Relaxed structures from a DFT study of interstitial H near the interface of Hf0.5Zr0.5O2/SiO2 on Si(001)

They can include metastable forms and reference structures, such as a clean host or a free molecule. Learned potentials proposed many of the starting structures, and made any amorphous part.

A periodic cell (H9Hf34O260Si244Zr32, net moment 1 μB), relaxed in HSE06:
579
Lattice="10.8885 10.8885 0 -10.8885 10.8885 0 1.0861 -0.355 38.0228" pbc="T T T"
O -2.559 8.108 0.219
O -8.028 13.61 0.161
O 2.861 13.61 0.161
O -2.559 18.997 0.219
Si -1.418 9.263 0.271
Si -6.852 14.734 0.295
Si 4.036 14.734 0.295
Si -1.418 20.151 0.271
Si 1.602 1.723 0.424
Si 2.016 7.052 0.382
Si -6.772 9.387 0.439
Si 4.116 9.387 0.44
Si 1.602 12.611 0.424
Si 2.016 17.94 0.381
Si -3.675 6.968 0.506
Si -3.675 17.856 0.506
Si -1.704 3.57 0.627
Si -3.376 12.682 0.586
Si 7.512 12.681 0.586
Si -1.704 14.458 0.627
Si 0.252 8.145 1.554
Si -8.052 10.94 1.631
Si 2.836 10.94 1.631
Si 0.253 19.034 1.554
Si 3.032 5.457 1.725
Si -2.4 10.901 1.722
Si 8.488 10.901 1.722
Si -5.211 13.667 1.669
Si 5.678 13.667 1.669
Si 3.032 16.345 1.725
Si -2.57 5.382 1.812
Si -5.244 8.188 1.756
Si 5.644 8.188 1.757
Si -2.57 16.27 1.812
Si 0.109 2.757 1.861
Si 0.109 13.646 1.861
Si -1.093 6.792 3.004
Si -9.353 9.531 3.006
Si 1.535 9.532 3.006
Si -6.611 12.265 2.988
Si 4.278 12.265 2.988
Si -1.093 17.68 3.004
Si 1.566 4.154 3.074
Si -6.54 6.797 3.133
Si 4.348 6.797 3.133
Si -3.847 9.568 3.055
Si 7.041 9.568 3.055
Si 1.566 15.043 3.074
Si -1.098 1.289 3.198
Si -3.958 4.106 3.166
Si -1.098 12.177 3.198
Si -3.958 14.993 3.166
Si -2.534 2.706 4.442
Si 0.22 5.486 4.446
Si -7.97 8.188 4.391
Si -2.476 8.162 4.377
Si 2.918 8.188 4.391
Si -5.252 10.913 4.39
Si 5.637 10.914 4.39
Si -7.954 13.626 4.385
Si -2.533 13.594 4.442
Si 2.934 13.627 4.385
Si 0.22 16.374 4.447
Si -2.475 19.051 4.377
Si -5.24 5.465 4.543
Si -10.625 10.833 4.501
Si 0.263 10.834 4.501
Si -5.239 16.353 4.543
Si -1.151 4.09 5.777
Si 4.258 4.08 5.809
Si -3.825 6.834 5.809
Si 1.574 6.843 5.785
Si -6.597 9.541 5.766
Si -1.146 9.496 5.801
Si 4.291 9.542 5.765
Si -9.276 12.258 5.792
Si -3.9 12.25 5.785
Si 1.612 12.258 5.792
Si 6.987 12.251 5.785
Si -1.15 14.978 5.777
Si 4.257 14.969 5.809
Si -3.825 17.722 5.808
Si 1.575 17.731 5.785
Si -1.145 20.383 5.801
Si 0.219 2.727 7.134
Si 2.916 5.471 7.14
Si -5.221 8.191 7.142
Si 5.668 8.191 7.141
Si -2.519 10.885 7.119
Si 8.37 10.885 7.116
Si -5.245 13.616 7.145
Si 0.219 13.615 7.136
Si 5.643 13.617 7.145
Si 2.916 16.36 7.141
Si -2.49 5.448 7.169
Si 0.213 8.157 7.17
Si -7.93 10.905 7.165
Si 2.958 10.905 7.165
Si -2.49 16.336 7.169
Si 0.214 19.045 7.17
Si -1.166 1.362 8.477
Si -3.884 4.082 8.502
Si 1.566 4.114 8.492
Si -6.588 6.81 8.495
Si -1.139 6.807 8.542
Si 4.301 6.81 8.493
Si -9.311 9.528 8.503
Si -3.856 9.547 8.506
Si 1.577 9.529 8.502
Si 7.034 9.548 8.503
Si -1.167 12.25 8.479
Si -6.568 12.266 8.529
Si 4.318 12.267 8.529
Si -3.883 14.97 8.501
Si 1.566 15.003 8.495
Si -1.138 17.694 8.541
Si 2.957 2.785 9.841
Si 0.174 10.869 9.833
Si 11.064 10.869 9.831
Si 2.956 13.672 9.844
Si -5.236 5.447 9.866
Si 0.216 5.441 9.888
Si 5.653 5.446 9.864
Si -7.93 8.181 9.864
Si -2.517 8.179 9.884
Si 2.959 8.181 9.861
Si 8.373 8.179 9.879
Si -5.187 10.912 9.876
Si 5.702 10.913 9.872
Si -2.534 13.596 9.859
Si 8.356 13.597 9.857
Si 0.216 16.329 9.892
Si 1.566 1.38 11.077
Si 1.564 12.267 11.081
Si -1.197 4.086 11.2
Si -3.897 6.818 11.223
Si 1.592 6.819 11.218
Si 6.993 6.82 11.218
Si -6.528 9.535 11.204
Si 4.363 9.535 11.2
Si -1.197 14.973 11.202
Si 1.592 17.709 11.224
Si 4.32 4.106 11.273
Si -1.177 9.54 11.27
Si 9.712 9.54 11.267
Si -3.854 12.248 11.294
Si 7.035 12.248 11.288
Si 4.32 14.995 11.276
Si 0.179 2.656 12.438
Si -7.915 10.976 12.406
Si 2.976 10.974 12.404
Si 0.174 13.54 12.443
Si -2.546 5.465 12.576
Si 2.971 5.518 12.61
Si -5.202 8.181 12.639
Si 0.226 8.17 12.578
Si 5.69 8.182 12.634
Si -2.545 16.358 12.572
Si 2.969 16.404 12.615
Si 0.226 19.064 12.581
Si -2.549 10.853 12.708
Si 8.338 10.852 12.7
Si -5.208 13.621 12.66
Si 5.687 13.622 12.658
Si 1.536 4.046 13.711
Si -9.216 9.608 13.747
Si 1.678 9.597 13.739
Si 1.534 14.928 13.715
Si -1.155 6.819 13.932
Si -6.605 12.208 13.932
Si -1.099 12.214 13.948
Si 4.291 12.207 13.927
Si 9.789 12.215 13.932
Si -1.154 17.709 13.931
Si -3.874 15.022 14.02
Si 7.016 15.017 14.028
Si -6.632 6.926 14.057
Si 4.261 6.925 14.051
Si -3.879 9.48 14.156
Si 7.012 9.48 14.151
Si 2.627 2.525 15.074
Si 0.046 5.182 15.068
Si 2.633 13.405 15.07
Si 0.046 16.07 15.068
Si 0.567 0.191 15.165
Si -2.163 2.971 15.192
Si -7.606 8.784 15.223
Si 3.291 8.778 15.221
Si -5.786 10.407 15.233
Si 5.107 10.406 15.229
Si 0.576 11.062 15.158
Si -2.172 13.87 15.194
Si -5.03 5.773 15.324
Si 5.861 5.774 15.323
Si -2.641 7.849 15.473
Si 8.248 7.851 15.471
O 1.568 1.401 15.602
O 1.602 12.253 15.592
O -1.046 4.086 15.668
O -1.053 14.981 15.672
O -3.819 6.768 15.776
O 7.071 6.769 15.774
H 0.829 5.807 16.155
H 0.831 16.695 16.154
O 3.046 3.332 16.419
O 3.037 14.216 16.417
O 0.345 10.213 16.544
O -2.772 13.135 16.523
O 8.167 13.098 16.525
H -5.506 10.834 16.633
H 5.387 10.832 16.629
O 0.327 21.151 16.568
O 5.13 5.412 16.732
O 2.527 8.653 16.699
O 5.126 16.297 16.732
O 2.502 19.559 16.693
O -1.967 8.111 16.957
O -1.971 19.005 16.956
H -0.4 12.439 17.345
Si 1.315 9.357 17.539
Si 1.3 20.273 17.542
O 6.464 14.441 17.922
Si 2.574 3.406 17.963
O -0.856 5.938 17.999
Si -3.049 13.642 18.033
Si 7.855 13.622 18.023
Si 2.574 14.286 17.964
O -4.445 14.451 17.966
O -0.842 16.842 18.001
O 1.054 4.002 18.078
O 1.058 14.898 18.088
Si 5.307 15.545 18.14
Si 5.294 4.678 18.151
Si -1.089 7.528 18.202
O 0.358 8.25 18.226
Si -1.092 18.429 18.205
O 0.345 19.167 18.231
O -1.676 3.504 18.501
O -1.691 14.42 18.5
O 3.799 4.249 18.638
Si -0.397 4.518 18.647
O -8.234 12.822 18.596
O 2.643 12.809 18.587
O 3.816 15.11 18.635
O -8.906 10.287 18.698
O 1.976 10.274 18.697
Si -0.396 15.419 18.65
O -3.411 12.415 18.993
O 7.468 12.411 18.993
O -4.96 5.58 19.317
O 5.912 5.609 19.324
Si -8.827 11.669 19.541
Si 2.061 11.658 19.54
O -1.855 7.776 19.637
O -1.863 18.667 19.64
O 0.552 1.262 19.916
O 0.556 12.143 19.927
O -4.244 10.114 20.003
O 6.645 10.111 20.004
O -0.176 4.757 20.221
O -0.179 15.65 20.225
Si -3.366 11.465 20.285
Si 7.521 11.462 20.285
O -1.777 11.156 20.486
O 9.112 11.158 20.483
Si -4.518 5.224 20.835
Si -4.523 16.122 20.836
O -7.96 11.507 20.888
O 2.933 11.501 20.884
Si -0.509 1.041 21.087
O -3.07 4.585 21.118
Si -0.511 11.927 21.092
O -3.074 15.479 21.111
Si -1.681 8.02 21.236
Si -1.685 18.91 21.239
Hf -4.893 8.829 21.33
Hf 5.993 8.83 21.334
O -4.533 6.699 21.526
O 6.355 6.703 21.537
O -5.61 15.084 21.478
O 5.28 15.08 21.48
O -0.506 8.972 21.614
O -0.508 19.86 21.614
O 3.256 5.791 21.722
O -3.826 12.133 21.672
O 7.063 12.13 21.673
O 3.259 16.678 21.72
Zr -1.167 4.493 21.841
Zr -1.173 15.381 21.843
O -0.859 2.43 21.916
O -6.738 8.266 21.94
O 4.149 8.267 21.944
O -0.861 13.319 21.917
O -3.027 8.597 22.043
O 7.859 8.601 22.048
O -1.557 6.617 22.095
O -1.562 17.506 22.096
O 2.854 3.18 22.211
Si 3.891 4.399 22.245
O 1.557 7.718 22.204
O 2.855 14.067 22.208
Si 3.892 15.286 22.244
O 1.559 18.607 22.2
O 0.14 0.302 22.377
Si 3.022 7.216 22.43
O 0.135 11.189 22.384
Si 3.025 18.103 22.426
O -5.459 10.282 22.622
O 5.425 10.284 22.624
Hf -7.755 11.961 22.8
Hf 3.134 11.96 22.797
O 0.394 4.812 23.187
Zr 0.693 9.253 23.165
O 0.391 15.7 23.187
Zr 0.695 20.141 23.161
O -8.298 9.998 23.314
O 2.587 10 23.315
Zr -3.303 6.662 23.364
Zr -3.305 17.553 23.37
Hf -4.307 11.771 23.568
Hf 6.581 11.771 23.569
O -6.006 12.837 23.609
O 4.881 12.836 23.609
O 1.587 1.848 23.761
O 1.587 12.736 23.759
O 3.844 4.622 23.9
O -4.422 5.045 23.872
O 3.843 15.509 23.899
O -4.423 15.934 23.874
Hf -0.454 1.576 23.982
O -2.034 4.901 23.974
Hf -0.454 12.464 23.986
O -2.48 12.896 24.041
O 8.409 12.895 24.041
O -2.036 15.79 23.974
O 3.345 7.231 24.099
O -5.009 7.635 24.101
O 5.878 7.636 24.106
O 3.347 18.119 24.096
Hf 1.846 3.854 24.223
Zr -6.447 9.226 24.173
Zr 4.439 9.227 24.176
Hf 1.845 14.742 24.222
O 0.58 7.855 24.723
O 0.581 18.744 24.72
Zr -0.463 6.048 24.783
O -2.166 7.468 24.833
O -0.258 10.663 24.799
O 10.631 10.663 24.796
Zr -0.462 16.937 24.783
O -2.165 18.358 24.836
O -4.649 10.188 24.942
O 6.24 10.188 24.943
Hf 5.038 5.95 25.044
Hf 5.039 16.838 25.042
O -7.179 11.235 25.128
O 3.71 11.233 25.13
Zr -3.383 14.533 25.074
Zr 7.507 14.532 25.073
O 0.113 3.089 25.309
O 0.113 13.978 25.31
O 1.385 5.504 25.5
O 1.386 16.392 25.497
O -4.318 12.602 25.567
O 6.571 12.603 25.566
Zr -6.353 13.106 25.77
Zr 4.535 13.106 25.77
O 2.704 3.033 25.948
O 2.704 13.921 25.947
O -5.305 14.934 25.985
O 5.584 14.934 25.983
Hf 2.149 7.339 26.071
O -7.187 8.791 26.081
O 3.701 8.791 26.085
Hf 2.15 18.228 26.069
O -4.186 6.291 26.38
O 6.704 6.29 26.381
O 3.758 6.064 26.572
O -2.263 9.771 26.586
O 8.626 9.771 26.587
O 3.759 16.952 26.57
O -1.101 6.017 26.66
O -1.099 16.905 26.66
Hf -2.584 7.597 26.841
Hf 8.305 7.597 26.843
Hf -0.353 10.461 26.845
Hf 10.536 10.462 26.843
Zr -4.058 10.655 26.813
Zr 6.831 10.655 26.814
O 1.466 0.798 26.927
O 1.271 9.14 26.938
O 1.465 11.686 26.928
O 1.271 20.029 26.936
O -2.903 3.767 26.971
Zr -7.863 10.489 26.974
Zr 3.025 10.49 26.976
O -2.902 14.655 26.972
O -0.947 1.488 27.123
O -0.947 12.376 27.123
Hf 0.929 2.736 27.213
Hf 0.93 13.624 27.214
O -6.179 11.801 27.4
O 4.71 11.803 27.401
O -4.362 8.822 27.627
O 6.527 8.821 27.627
Zr -4.39 4.943 27.951
Zr -4.39 15.83 27.953
O 1.896 6.892 28.112
O -0.925 7.934 28.106
O 1.897 17.781 28.11
O -0.925 18.821 28.107
O -3.615 12.049 28.234
O 7.273 12.05 28.233
O -0.499 3.939 28.265
O -0.499 14.827 28.266
O 2.246 3.78 28.392
O 2.247 14.668 28.392
Hf -2.013 13.413 28.459
Hf 8.875 13.414 28.459
O -5.976 14.568 28.517
O 4.913 14.569 28.516
Zr 3.355 5.489 28.562
O -2.864 6.189 28.606
Zr 3.355 16.378 28.561
O -2.863 17.077 28.607
Hf -0.931 5.88 28.821
Hf -0.931 16.768 28.822
O -5.683 6.42 28.915
O 5.205 6.419 28.915
O -0.273 10.345 28.935
O 10.616 10.345 28.933
O -8.117 9.718 28.955
O 2.771 9.719 28.957
Zr 0.82 8.529 29.056
Zr 0.82 19.417 29.054
Zr -5.282 12.791 29.266
Zr 5.607 12.792 29.265
O 0.914 1.881 29.44
O 0.914 12.77 29.441
Hf -5.109 8.348 29.463
Hf 5.78 8.347 29.463
O -3.592 14.367 29.481
O 7.296 14.368 29.481
O -5.482 10.478 29.702
O 5.407 10.477 29.701
O -7.149 12.403 29.964
O 3.74 12.403 29.964
O 0.179 6.947 30.196
O 0.181 17.835 30.195
Hf 2.357 2.973 30.281
O -1.637 12.771 30.343
O 9.251 12.77 30.342
Hf 2.357 13.862 30.281
O 2.902 5.104 30.448
O 2.902 15.993 30.447
O -3.506 8.225 30.462
O 7.382 8.225 30.462
Hf -7.273 10.374 30.592
Hf 3.617 10.375 30.593
Zr -0.004 11.387 30.66
Zr 10.884 11.387 30.659
O -1.337 4.667 30.829
O -1.337 15.556 30.829
O -6.46 8.492 30.977
O 4.429 8.492 30.978
O 0.893 9.37 30.97
O 0.894 20.259 30.968
O -5.041 13.405 31.33
O 5.848 13.405 31.33
Zr -2.967 14.147 31.487
Zr 7.921 14.147 31.487
O 1.971 0.863 31.68
O 1.062 3.697 31.733
O 1.971 11.751 31.68
O 1.062 14.586 31.733
Si -0.302 4.509 32.047
Si -3.166 8.429 32.024
Si 7.723 8.429 32.024
Si -0.301 15.397 32.047
O 3.508 3.387 32.146
O 3.508 14.276 32.145
O -3.801 4.955 32.177
Hf 0.28 7.873 32.227
O -3.801 15.843 32.177
Hf 0.281 18.762 32.226
O 2.41 7.223 32.34
O -1.707 7.872 32.281
O 2.41 18.112 32.34
O -1.706 18.761 32.28
O -3.41 9.976 32.398
O 7.479 9.976 32.398
O -1.001 11.02 32.374
O 9.888 11.02 32.373
Zr 2.52 5.193 32.553
Si -6.056 13.498 32.602
Si 4.833 13.498 32.602
Zr 2.521 16.082 32.552
O 0.351 5.824 32.701
O -3.073 12.616 32.72
O 7.815 12.616 32.719
O 0.351 16.713 32.701
O -7.663 9.853 32.773
O 3.226 9.853 32.773
O -4.364 7.618 32.855
O 6.526 7.617 32.855
O 4.755 5.976 33.048
Hf -6.816 7.969 33.037
Hf 4.072 7.968 33.038
Si -2.473 11.156 33.017
Si 8.416 11.156 33.017
O -6.621 12.018 32.98
O 4.268 12.018 32.979
O 4.755 16.865 33.048
Si -8.13 11.375 33.072
Si 2.759 11.374 33.073
O -1.096 3.605 33.169
Si -4.489 5.969 33.193
Si 6.4 5.969 33.194
O -1.096 14.494 33.169
O -5.457 14.212 33.94
O 5.432 14.212 33.939
O 0.306 8.722 34.02
O 0.307 19.611 34.019
O 1.936 0.791 34.392
O 1.936 11.68 34.393
O 2.452 5.242 34.507
O 2.452 16.13 34.506
O -3.682 5.859 34.605
O -2.627 10.973 34.638
O 8.262 10.973 34.637
O -3.681 16.747 34.605
Si -0.885 3.447 34.826
Si -0.885 14.335 34.826
O 3.43 7.653 34.9
O 3.431 18.541 34.899
O 0.637 2.888 35.178
O 0.637 13.777 35.178
O -1.611 7.468 35.344
O -2.076 13.401 35.347
O 8.812 13.402 35.347
O -1.611 18.356 35.344
O 3.494 2.54 35.427
O -1.243 4.915 35.385
O 3.494 13.428 35.426
O -1.243 15.803 35.385
Si 1.968 1.951 35.535
Si 2.464 6.494 35.531
Si -0.122 8.151 35.455
Si 1.968 12.84 35.535
Si -5.771 13.691 35.467
Si 5.118 13.691 35.467
Si 2.464 17.382 35.53
Si -0.122 19.039 35.455
Si -2.387 6.068 35.573
O -4.675 12.477 35.609
O 6.214 12.477 35.608
Si -2.387 16.956 35.573
Si -3.065 12.148 35.654
Si 7.823 12.148 35.654
O 0.957 7.008 35.825
O 0.957 17.896 35.824
O -0.076 9.229 36.7
O -5.448 14.691 36.715
O 5.441 14.691 36.715
O -0.076 20.117 36.7
O 1.886 1.255 36.995
O 2.891 5.923 36.99
O 1.886 12.144 36.995
O 2.892 16.811 36.99
O -3.009 6.005 37.071
O -3.009 16.894 37.071
O -2.728 11.696 37.157
O 8.16 11.696 37.156
H -0.143 3.638 37.318
H -5.039 9.605 37.251
H 5.849 9.604 37.252
H -0.143 14.526 37.318
O -6.772 7.904 37.989
O 4.117 7.904 37.99
